Relaxed structures from a DFT study of these cases, among others:
- the reaction Zr(C2H5)3* + F* + C2H6(g) → Zr(C2H5)4* + HF(g) at a top Zr atom (originally bonded to 6 F) on β-ZrF4(100)
- the reaction Zr(C2H5)4* → Zr vacancy + Zr(C2H5)4(g) at a top Zr atom (originally bonded to 6 F) on β-ZrF4(100)
- the reaction Zr* + 4 F* → Zr vacancy + ZrF4(g) at a top Zr atom (originally bonded to 6 F) on β-ZrF4(100)
- the reaction Zr* + 4 F* + 4 C2H6(g) → Zr vacancy + Zr(C2H5)4(g) + 4 HF(g) at a top Zr atom (originally bonded to 6 F) on β-ZrF4(100)
- the etch reaction ZrF4(s) + 4 C2H6(g) → Zr(C2H5)4(g) + 4 HF(g) of bulk ZrF4 (C2/c)
- the reaction Zr(C2H5)3* + F* + Zn(C2H5)2(g) → Zr(C2H5)4* + ZnF(C2H5)(g) at a top Zr atom (originally bonded to 6 F) on β-ZrF4(100)
- the reaction Zr* + 4 F* + 4 Zn(C2H5)2(g) → Zr vacancy + Zr(C2H5)4(g) + 4 ZnF(C2H5)(g) at a top Zr atom (originally bonded to 6 F) on β-ZrF4(100)
- a top Zr atom (originally bonded to 6 F) carrying 3 C2H5 (the surface has 3 F fewer) on β-ZrF4(100)

They can include metastable forms and reference structures, such as a clean host or a free molecule. Learned potentials proposed many of the starting structures, and made any amorphous part.

A slab (8 C, 124 F, 20 H and 32 Zr atoms), relaxed in r2SCAN+rVV10 with the first 54 atoms held:
184
Lattice="12.5928 0 0 3.1541 12.1914 0 0 0 32.5" pbc="T T F"
F 8.293 0.229 6.013
F 3.203 1.425 6
F 3.574 6.325 6.014
F 11.076 7.521 6
F 10.513 4.226 6.604
F 6.764 6.041 6.618
F 5.794 10.322 6.604
F 14.638 12.137 6.618
F 1.495 4.386 6.896
F 9.369 10.482 6.896
F 5.878 0.895 7.079
F 13.751 6.991 7.079
F 4.005 3.724 7.285
F 11.879 9.819 7.285
Zr 4.113 1.719 7.613
Zr 2.83 5.574 7.57
Zr 11.987 7.815 7.613
Zr 10.704 11.67 7.57
F 10.845 2.102 8.087
F 6.126 8.197 8.088
F 8.74 5.354 8.188
F 4.021 11.45 8.188
F 11.486 5.972 8.32
F 6.767 12.068 8.32
F 4.787 5.819 8.4
F 12.66 11.915 8.4
Zr 11.532 0.152 8.48
Zr 10.416 4.125 8.471
Zr 6.812 6.248 8.48
Zr 5.697 10.221 8.471
F 7.436 0.999 9.049
F 2.662 2.151 9
F 2.717 7.094 9.049
F 10.536 8.247 9.001
F 0.376 1.393 9.327
F 5.309 2.244 9.284
F 8.855 3.015 9.265
F 12.305 3.808 9.312
F 6.688 4.335 9.289
F 8.249 7.488 9.327
F 13.182 8.34 9.285
F 4.135 9.111 9.265
F 7.586 9.904 9.312
F 14.561 10.431 9.289
F 2.225 4.56 9.396
F 10.1 10.656 9.396
F 10.72 0.757 10.428
Zr 7.088 2.545 10.386
Zr 1.327 2.974 10.4
F 10.132 5.055 10.414
F 6.001 6.853 10.428
Zr 2.369 8.641 10.386
Zr 9.201 9.069 10.4
F 5.413 11.15 10.414
F 14.047 7.007 11.352
F 9.665 7.28 11.447
F 3.321 10.168 11.445
F 6.232 0.985 11.467
F 1.834 1.201 11.484
F 8.66 1.622 11.465
F 3.093 3.383 11.475
F 5.617 3.535 11.511
F 8.042 4.019 11.475
F 13.405 4.629 11.544
F 3.911 7.747 11.517
F 7.522 8.568 11.508
F 10.97 9.39 11.506
F 8.627 10.74 11.53
F 12.29 2.454 11.587
F 13.554 9.535 11.653
F 7.476 6.161 12.337
Zr 4.652 11.482 12.342
F 12.217 0.111 12.37
Zr 10.583 1.457 12.364
F 10.312 3.48 12.406
Zr 9.376 5.373 12.362
Zr 5.911 7.562 12.36
F 5.55 9.592 12.413
F 5.076 5.709 12.816
F 11.406 5.7 12.753
F 6.634 11.791 12.752
F 13.014 11.762 12.781
F 10.573 11.308 12.93
F 4.619 1.796 13.083
Zr 4.333 3.807 13.148
Zr 13.411 6.037 13.084
F 2.669 5.174 13.236
F 12.467 7.9 13.164
Zr 12.119 9.952 13.25
Zr 8.662 12.062 13.172
F 2.258 7.504 13.702
F 9.221 1.76 13.935
F 2.616 2.787 13.905
F 9.399 6.723 13.934
F 6.276 3.557 13.997
F 12.986 4.081 14.011
F 8.635 4.317 14.035
F 7.179 8.004 13.954
F 1.416 0.599 14.061
F 11.766 1.835 14.139
F 4.709 7.929 14.069
F 10.528 8.937 14.087
F 8.444 10.227 14.101
F 3.83 10.399 14.055
F 6.825 1.095 14.168
F 13.962 9.765 14.334
F 4.525 0.267 15.016
Zr 0.98 2.396 15.011
F 4.193 4.343 15.117
F 13.011 6.381 15.074
Zr 3.097 8.736 15.069
F 11.771 10.942 15.067
Zr 7.812 2.677 15.183
Zr 8.856 8.331 15.195
F 3.524 6.815 15.943
F 9.714 3.141 16.045
F 1.814 3.981 16.123
F 7.965 6.712 16.13
F 5.916 2.241 16.231
F 10.483 7.297 16.165
F 7.206 9.112 16.235
F 8.219 1.067 16.346
F 2.351 1.469 16.263
F 14.275 8.347 16.431
F 9.639 9.741 16.38
F 4.399 9.35 16.505
F 12.345 2.479 16.64
F 7.482 4.154 16.559
F 12.056 9.136 16.732
F 11.66 5.145 16.875
Zr 4.363 1.092 16.967
Zr 12.423 7.192 16.993
Zr 3.375 5.079 17.05
F 5.408 5.457 17.102
F 6.397 11.477 17.145
F 9.158 12.013 17.081
Zr 11.123 11.158 17.219
F 3.88 3.095 17.431
F 14.134 6.068 17.486
F 13.097 11.394 17.48
Zr 10.839 3.486 17.805
Zr 7.352 5.77 17.972
Zr 6.131 9.607 17.982
F 6.114 7.567 18.199
F 10.36 1.674 18.329
F 9.215 4.566 18.319
H 7.268 1.024 18.463
H 14.864 9.798 18.58
F 8.563 7.042 18.697
F 10.807 9.998 18.682
F 4.406 0.954 18.841
F 11.868 7.055 18.772
F 3.531 5.301 18.907
H 13.281 9.119 18.965
F 7.635 9.877 19.067
F 4.725 10.137 19.129
C 7.843 0.485 19.219
F 11.967 3.806 19.283
C 14.137 9.663 19.396
F 6.715 4.832 19.479
H 8.343 2.575 19.675
Zr 13.282 11.742 19.674
H 10.287 12.036 19.744
H 12.492 1.044 19.809
C 8.298 1.609 20.178
H 2.59 7.905 20.202
C 14.755 8.859 20.534
C 11.878 0.583 20.596
H 9.286 1.489 20.663
H 15.577 11.859 20.892
H 7.599 1.704 21.009
H 2.968 9.412 21.022
H 11.671 8.99 21.065
H 10.355 10.129 21.238
H 14.013 8.623 21.299
H 11.275 2.465 21.515
C 12.311 11.021 21.53
C 11.335 9.857 21.637
C 11.752 1.523 21.794
H 13.28 10.751 21.998
H 11.949 11.883 22.107
H 12.723 1.781 22.23
H 11.152 1.075 22.591
H 11.185 9.534 22.672

A slab (8 C, 124 F, 20 H and 32 Zr atoms), relaxed in r2SCAN+rVV10 with the first 54 atoms held:
184
Lattice="12.5928 0 0 3.1541 12.1914 0 0 0 32.5" pbc="T T F"
F 8.293 0.229 6.013
F 3.203 1.425 6
F 3.574 6.325 6.014
F 11.076 7.521 6
F 10.513 4.226 6.604
F 6.764 6.041 6.618
F 5.794 10.322 6.604
F 14.638 12.137 6.618
F 1.495 4.386 6.896
F 9.369 10.482 6.896
F 5.878 0.895 7.079
F 13.751 6.991 7.079
F 4.005 3.724 7.285
F 11.879 9.819 7.285
Zr 4.113 1.719 7.613
Zr 2.83 5.574 7.57
Zr 11.987 7.815 7.613
Zr 10.704 11.67 7.57
F 10.845 2.102 8.087
F 6.126 8.197 8.088
F 8.74 5.354 8.188
F 4.021 11.45 8.188
F 11.486 5.972 8.32
F 6.767 12.068 8.32
F 4.787 5.819 8.4
F 12.66 11.915 8.4
Zr 11.532 0.152 8.48
Zr 10.416 4.125 8.471
Zr 6.812 6.248 8.48
Zr 5.697 10.221 8.471
F 7.436 0.999 9.049
F 2.662 2.151 9
F 2.717 7.094 9.049
F 10.536 8.247 9.001
F 0.376 1.393 9.327
F 5.309 2.244 9.284
F 8.855 3.015 9.265
F 12.305 3.808 9.312
F 6.688 4.335 9.289
F 8.249 7.488 9.327
F 13.182 8.34 9.285
F 4.135 9.111 9.265
F 7.586 9.904 9.312
F 14.561 10.431 9.289
F 2.225 4.56 9.396
F 10.1 10.656 9.396
F 10.72 0.757 10.428
Zr 7.088 2.545 10.386
Zr 1.327 2.974 10.4
F 10.132 5.055 10.414
F 6.001 6.853 10.428
Zr 2.369 8.641 10.386
Zr 9.201 9.069 10.4
F 5.413 11.15 10.414
F 14.05 7.008 11.355
F 9.666 7.28 11.446
F 3.321 10.167 11.445
F 6.229 0.989 11.472
F 1.835 1.201 11.483
F 8.659 1.621 11.465
F 3.096 3.381 11.472
F 5.615 3.534 11.511
F 8.041 4.018 11.476
F 13.407 4.63 11.543
F 3.912 7.747 11.519
F 7.524 8.569 11.511
F 10.969 9.39 11.507
F 8.626 10.745 11.526
F 12.291 2.454 11.588
F 13.554 9.537 11.651
F 7.478 6.161 12.333
Zr 4.652 11.482 12.34
F 12.217 0.109 12.368
Zr 10.582 1.456 12.364
F 10.312 3.48 12.404
Zr 9.376 5.373 12.361
Zr 5.912 7.563 12.36
F 5.551 9.592 12.413
F 5.078 5.71 12.817
F 11.406 5.701 12.75
F 6.634 11.793 12.755
F 13.011 11.763 12.779
F 10.57 11.305 12.933
F 4.62 1.794 13.101
Zr 4.333 3.807 13.146
Zr 13.41 6.037 13.086
F 2.67 5.175 13.231
F 12.47 7.901 13.161
Zr 12.121 9.952 13.249
Zr 8.66 12.058 13.174
F 2.256 7.498 13.716
F 9.222 1.761 13.938
F 2.612 2.79 13.895
F 9.4 6.725 13.934
F 6.279 3.557 13.991
F 12.984 4.082 14.006
F 8.637 4.317 14.034
F 7.176 7.994 13.957
F 1.417 0.599 14.058
F 11.767 1.832 14.137
F 4.707 7.932 14.071
F 10.536 8.935 14.092
F 8.441 10.211 14.084
F 3.833 10.401 14.055
F 6.827 1.09 14.169
F 13.968 9.768 14.328
F 4.535 0.241 15.032
Zr 0.983 2.397 15.003
F 4.194 4.347 15.113
F 12.993 6.378 15.075
Zr 3.1 8.741 15.071
F 11.779 10.944 15.066
Zr 7.806 2.676 15.179
Zr 8.857 8.333 15.194
F 3.529 6.827 15.955
F 9.694 3.142 16.055
F 1.821 3.987 16.113
F 7.97 6.715 16.134
F 5.906 2.236 16.224
F 10.48 7.301 16.173
F 7.206 9.116 16.228
F 2.353 1.472 16.255
F 8.212 1.065 16.352
F 14.263 8.348 16.421
F 9.638 9.762 16.365
F 7.46 4.159 16.541
F 4.392 9.369 16.513
F 12.338 2.534 16.616
F 12.046 9.141 16.741
F 11.662 5.152 16.907
Zr 4.359 1.089 16.978
Zr 3.374 5.08 17.049
Zr 12.422 7.198 16.997
F 5.401 5.455 17.105
F 9.161 12.025 17.121
Zr 11.131 11.165 17.219
F 6.373 11.484 17.175
F 3.876 3.095 17.429
F 14.133 6.071 17.482
F 13.117 11.372 17.455
Zr 10.831 3.489 17.807
Zr 7.349 5.764 17.968
Zr 6.138 9.598 17.984
F 6.127 7.558 18.18
F 10.431 1.64 18.282
F 9.19 4.552 18.297
H 0.417 0.08 18.418
H 7.299 1.013 18.507
H 14.903 9.755 18.546
F 8.565 7.023 18.71
F 10.785 10.017 18.682
F 11.886 7.076 18.781
F 4.396 0.968 18.854
H 0.536 1.76 18.942
F 3.517 5.288 18.909
H 13.295 9.141 18.935
F 7.659 9.876 19.044
C 7.922 0.491 19.238
F 4.75 9.982 19.206
C 0.566 0.728 19.294
F 11.816 3.851 19.375
C 14.172 9.652 19.363
F 6.706 4.819 19.47
H 1.589 0.544 19.64
Zr 13.387 11.758 19.618
H 8.41 2.593 19.652
H 10.403 12.037 19.803
C 8.408 1.63 20.163
H 2.578 7.868 20.171
C 12.117 0.494 20.394
C 14.756 8.827 20.504
H 9.422 1.532 20.6
H 7.751 1.722 21.028
H 2.973 9.359 21.01
H 15.579 11.825 21.011
H 12.069 1.353 21.07
H 11.704 9.076 21.056
H 13.996 8.601 21.253
H 10.449 10.275 21.262
C 12.454 11.072 21.513
C 11.423 9.957 21.637
H 13.411 10.752 21.966
H 12.142 11.948 22.098
H 11.281 9.637 22.675

A slab (8 C, 124 F, 20 H and 32 Zr atoms), relaxed in r2SCAN+rVV10 with the first 54 atoms held:
184
Lattice="12.5928 0 0 3.1541 12.1914 0 0 0 32.5" pbc="T T F"
F 8.293 0.229 6.013
F 3.203 1.425 6
F 3.574 6.325 6.014
F 11.076 7.521 6
F 10.513 4.226 6.604
F 6.764 6.041 6.618
F 5.794 10.322 6.604
F 14.638 12.137 6.618
F 1.495 4.386 6.896
F 9.369 10.482 6.896
F 5.878 0.895 7.079
F 13.751 6.991 7.079
F 4.005 3.724 7.285
F 11.879 9.819 7.285
Zr 4.113 1.719 7.613
Zr 2.83 5.574 7.57
Zr 11.987 7.815 7.613
Zr 10.704 11.67 7.57
F 10.845 2.102 8.087
F 6.126 8.197 8.088
F 8.74 5.354 8.188
F 4.021 11.45 8.188
F 11.486 5.972 8.32
F 6.767 12.068 8.32
F 4.787 5.819 8.4
F 12.66 11.915 8.4
Zr 11.532 0.152 8.48
Zr 10.416 4.125 8.471
Zr 6.812 6.248 8.48
Zr 5.697 10.221 8.471
F 7.436 0.999 9.049
F 2.662 2.151 9
F 2.717 7.094 9.049
F 10.536 8.247 9.001
F 0.376 1.393 9.327
F 5.309 2.244 9.284
F 8.855 3.015 9.265
F 12.305 3.808 9.312
F 6.688 4.335 9.289
F 8.249 7.488 9.327
F 13.182 8.34 9.285
F 4.135 9.111 9.265
F 7.586 9.904 9.312
F 14.561 10.431 9.289
F 2.225 4.56 9.396
F 10.1 10.656 9.396
F 10.72 0.757 10.428
Zr 7.088 2.545 10.386
Zr 1.327 2.974 10.4
F 10.132 5.055 10.414
F 6.001 6.853 10.428
Zr 2.369 8.641 10.386
Zr 9.201 9.069 10.4
F 5.413 11.15 10.414
F 14.049 7.008 11.355
F 9.667 7.28 11.447
F 3.321 10.167 11.446
F 6.228 0.989 11.472
F 1.835 1.201 11.484
F 8.659 1.622 11.466
F 3.096 3.381 11.472
F 5.615 3.534 11.511
F 8.041 4.018 11.476
F 13.406 4.63 11.543
F 3.912 7.747 11.519
F 7.525 8.569 11.513
F 10.97 9.392 11.505
F 8.626 10.746 11.524
F 12.291 2.453 11.588
F 13.554 9.536 11.65
F 7.478 6.16 12.332
Zr 4.652 11.482 12.341
F 12.217 0.109 12.369
Zr 10.583 1.456 12.364
F 10.312 3.48 12.404
Zr 9.376 5.373 12.362
Zr 5.912 7.562 12.36
F 5.552 9.592 12.413
F 5.078 5.71 12.817
F 11.406 5.701 12.751
F 6.633 11.794 12.757
F 13.01 11.763 12.776
F 10.569 11.304 12.935
F 4.62 1.794 13.104
Zr 4.333 3.807 13.146
Zr 13.41 6.036 13.087
F 2.67 5.175 13.229
F 12.471 7.901 13.163
Zr 12.122 9.952 13.249
Zr 8.66 12.058 13.175
F 2.256 7.496 13.716
F 9.224 1.76 13.938
F 2.612 2.791 13.894
F 9.399 6.723 13.935
F 6.278 3.557 13.992
F 12.984 4.082 14.006
F 8.637 4.315 14.034
F 7.173 7.99 13.959
F 1.418 0.598 14.058
F 11.768 1.831 14.138
F 4.706 7.931 14.07
F 10.534 8.934 14.086
F 8.436 10.207 14.079
F 3.836 10.402 14.055
F 6.829 1.091 14.166
F 13.972 9.77 14.324
F 4.544 0.236 15.035
Zr 0.984 2.397 15.003
F 4.193 4.348 15.112
F 12.993 6.376 15.075
Zr 3.099 8.741 15.07
F 11.784 10.936 15.066
Zr 7.805 2.675 15.179
Zr 8.857 8.335 15.193
F 3.528 6.829 15.956
F 9.693 3.139 16.057
F 1.821 3.987 16.113
F 7.974 6.718 16.139
F 5.908 2.234 16.225
F 10.483 7.305 16.17
F 7.208 9.117 16.23
F 2.357 1.472 16.253
F 8.211 1.061 16.35
F 14.257 8.347 16.415
F 9.639 9.769 16.355
F 7.459 4.16 16.537
F 4.39 9.368 16.512
F 12.34 2.536 16.616
F 12.042 9.144 16.758
F 11.661 5.15 16.906
Zr 4.361 1.089 16.981
Zr 3.374 5.08 17.049
Zr 12.422 7.198 16.999
F 5.4 5.456 17.103
F 9.164 12.028 17.134
Zr 11.133 11.165 17.224
F 6.376 11.483 17.175
F 3.879 3.095 17.427
F 14.133 6.071 17.484
F 13.12 11.369 17.454
Zr 10.831 3.488 17.808
Zr 7.348 5.762 17.969
Zr 6.136 9.598 17.985
F 6.125 7.558 18.181
F 10.441 1.636 18.279
F 9.188 4.55 18.295
H 0.44 0.109 18.399
H 7.321 1.018 18.514
H 14.889 9.731 18.533
F 8.56 7.018 18.721
F 10.762 10.021 18.684
F 11.88 7.069 18.781
F 4.39 0.972 18.857
F 3.518 5.287 18.908
H 13.279 9.134 18.944
H 0.547 1.78 18.953
F 7.651 9.874 19.053
C 7.94 0.49 19.244
F 4.742 9.992 19.197
C 0.586 0.742 19.287
F 11.807 3.853 19.38
C 14.167 9.638 19.359
F 6.701 4.81 19.465
H 1.61 0.562 19.629
Zr 13.403 11.753 19.616
H 8.428 2.592 19.667
H 10.416 12.041 19.809
C 8.434 1.625 20.171
H 2.557 7.843 20.162
C 12.14 0.481 20.383
C 14.757 8.81 20.495
H 9.453 1.528 20.597
H 7.786 1.711 21.044
H 2.99 9.333 20.984
H 15.605 11.795 20.977
H 12.096 1.321 21.081
H 11.723 9.076 21.06
H 14.006 8.601 21.259
H 10.469 10.276 21.268
C 12.476 11.072 21.514
C 11.445 9.957 21.642
H 13.435 10.751 21.964
H 12.167 11.947 22.102
H 11.304 9.638 22.679

A slab (8 C, 124 F, 20 H and 32 Zr atoms), relaxed in r2SCAN+rVV10 with the first 54 atoms held:
184
Lattice="12.5928 0 0 3.1541 12.1914 0 0 0 32.5" pbc="T T F"
F 8.293 0.229 6.013
F 3.203 1.425 6
F 3.574 6.325 6.014
F 11.076 7.521 6
F 10.513 4.226 6.604
F 6.764 6.041 6.618
F 5.794 10.322 6.604
F 14.638 12.137 6.618
F 1.495 4.386 6.896
F 9.369 10.482 6.896
F 5.878 0.895 7.079
F 13.751 6.991 7.079
F 4.005 3.724 7.285
F 11.879 9.819 7.285
Zr 4.113 1.719 7.613
Zr 2.83 5.574 7.57
Zr 11.987 7.815 7.613
Zr 10.704 11.67 7.57
F 10.845 2.102 8.087
F 6.126 8.197 8.088
F 8.74 5.354 8.188
F 4.021 11.45 8.188
F 11.486 5.972 8.32
F 6.767 12.068 8.32
F 4.787 5.819 8.4
F 12.66 11.915 8.4
Zr 11.532 0.152 8.48
Zr 10.416 4.125 8.471
Zr 6.812 6.248 8.48
Zr 5.697 10.221 8.471
F 7.436 0.999 9.049
F 2.662 2.151 9
F 2.717 7.094 9.049
F 10.536 8.247 9.001
F 0.376 1.393 9.327
F 5.309 2.244 9.284
F 8.855 3.015 9.265
F 12.305 3.808 9.312
F 6.688 4.335 9.289
F 8.249 7.488 9.327
F 13.182 8.34 9.285
F 4.135 9.111 9.265
F 7.586 9.904 9.312
F 14.561 10.431 9.289
F 2.225 4.56 9.396
F 10.1 10.656 9.396
F 10.72 0.757 10.428
Zr 7.088 2.545 10.386
Zr 1.327 2.974 10.4
F 10.132 5.055 10.414
F 6.001 6.853 10.428
Zr 2.369 8.641 10.386
Zr 9.201 9.069 10.4
F 5.413 11.15 10.414
F 14.046 7.01 11.357
F 9.665 7.281 11.447
F 3.32 10.169 11.443
F 6.231 0.981 11.46
F 1.835 1.201 11.485
F 8.66 1.619 11.461
F 3.092 3.385 11.474
F 5.618 3.537 11.511
F 8.043 4.016 11.477
F 13.406 4.629 11.546
F 3.91 7.747 11.519
F 7.519 8.567 11.502
F 10.97 9.392 11.51
F 8.628 10.735 11.538
F 12.292 2.454 11.587
F 13.555 9.535 11.657
F 7.476 6.158 12.336
Zr 4.651 11.481 12.343
F 12.217 0.111 12.368
Zr 10.583 1.458 12.362
F 10.316 3.483 12.402
Zr 9.377 5.373 12.36
Zr 5.911 7.562 12.36
F 5.547 9.589 12.41
F 5.073 5.711 12.816
F 11.409 5.703 12.751
F 6.633 11.784 12.752
F 13.018 11.763 12.793
F 10.575 11.312 12.94
F 4.61 1.797 13.066
Zr 4.33 3.806 13.148
Zr 13.412 6.037 13.088
F 2.668 5.172 13.235
F 12.47 7.902 13.178
Zr 8.658 12.065 13.17
Zr 12.122 9.954 13.255
F 2.263 7.5 13.715
F 9.22 1.77 13.922
F 2.611 2.786 13.91
F 9.404 6.719 13.933
F 7.193 8.01 13.94
F 6.27 3.565 13.998
F 12.983 4.08 14.014
F 8.637 4.318 14.035
F 1.414 0.599 14.063
F 6.814 1.113 14.144
F 11.763 1.833 14.138
F 4.717 7.931 14.077
F 10.521 8.938 14.081
F 8.457 10.245 14.129
F 3.833 10.397 14.055
F 13.969 9.761 14.342
F 4.503 0.286 15.006
Zr 0.974 2.394 15.015
F 4.186 4.342 15.118
F 13.019 6.373 15.079
Zr 3.104 8.737 15.08
F 11.773 10.907 15.081
Zr 7.811 2.677 15.174
Zr 8.863 8.327 15.194
F 3.533 6.82 15.954
F 9.709 3.132 16.056
F 1.807 3.973 16.132
F 7.975 6.706 16.12
F 5.919 2.234 16.23
F 10.502 7.299 16.151
F 7.203 9.106 16.201
F 8.226 1.034 16.272
F 2.339 1.47 16.271
F 9.642 9.703 16.431
F 14.282 8.353 16.453
F 4.407 9.363 16.511
F 12.317 2.477 16.64
F 7.481 4.149 16.557
F 12.068 9.141 16.788
F 11.64 5.161 16.903
Zr 4.354 1.091 16.964
Zr 12.428 7.192 16.995
F 9.136 11.999 17.046
Zr 3.377 5.076 17.053
F 5.41 5.444 17.106
F 6.366 11.477 17.145
Zr 11.098 11.162 17.243
F 3.882 3.091 17.432
F 14.139 6.062 17.481
F 13.049 11.453 17.554
Zr 10.83 3.484 17.821
Zr 7.364 5.762 17.967
Zr 6.166 9.596 17.966
F 6.152 7.555 18.167
H 7.417 1.276 18.271
F 9.199 4.548 18.336
F 10.244 1.725 18.421
F 8.596 7.03 18.672
H 14.909 10.063 18.714
F 4.375 0.933 18.838
F 11.932 7.092 18.791
F 10.884 10.041 18.758
H 12.735 1.113 18.882
F 3.529 5.29 18.91
F 7.711 9.889 18.988
C 7.702 0.62 19.095
H 13.414 9.21 19.081
F 4.795 9.937 19.215
F 11.958 3.826 19.292
H 6.812 0.056 19.387
F 6.706 4.867 19.493
C 14.18 9.87 19.517
Zr 13.103 11.843 19.764
H 3.831 11.909 19.806
C 0.304 0.738 19.901
H 7.771 2.612 20.006
H 1.114 1.343 20.325
C 8.028 1.583 20.264
H 2.852 8.302 20.398
H 9.085 1.645 20.585
C 11.621 0.784 20.749
C 14.858 9.178 20.696
H 11.391 1.816 21.033
H 10.382 9.766 21.132
H 7.47 1.312 21.158
H 2.952 9.849 21.22
H 14.123 8.831 21.426
H 9.834 11.403 21.439
C 11.996 11.149 21.552
H 11.785 0.238 21.69
C 10.571 10.652 21.738
H 12.709 10.359 21.84
H 12.213 11.986 22.24
H 10.353 10.394 22.779

A molecule (8 C, 20 H and 1 Zr atoms), relaxed in r2SCAN+rVV10:
29
pbc="F F F"
Zr 0.111 0.177 0.316
C 0.121 -0.08 -1.897
C 1.313 -1.018 -2.127
H 0.218 0.836 -2.488
H -0.814 -0.566 -2.207
H 2.267 -0.516 -1.941
H 1.359 -1.415 -3.146
H 1.284 -1.894 -1.465
C -1.339 1.757 0.911
C -2.736 1.139 0.764
H -1.212 2.587 0.2
H -1.193 2.179 1.911
H -2.863 0.637 -0.204
H -3.54 1.878 0.828
H -2.929 0.389 1.535
C -0.545 -1.744 1.226
C -1.42 -2.622 0.326
H 0.356 -2.29 1.547
H -1.084 -1.489 2.152
H -0.895 -2.917 -0.587
H -2.328 -2.099 0.016
H -1.742 -3.547 0.817
C 2.162 0.757 0.961
C 2.527 1.971 0.095
H 2.153 1.034 2.024
H 2.902 -0.044 0.849
H 1.787 2.774 0.186
H 2.588 1.713 -0.967
H 3.492 2.414 0.363
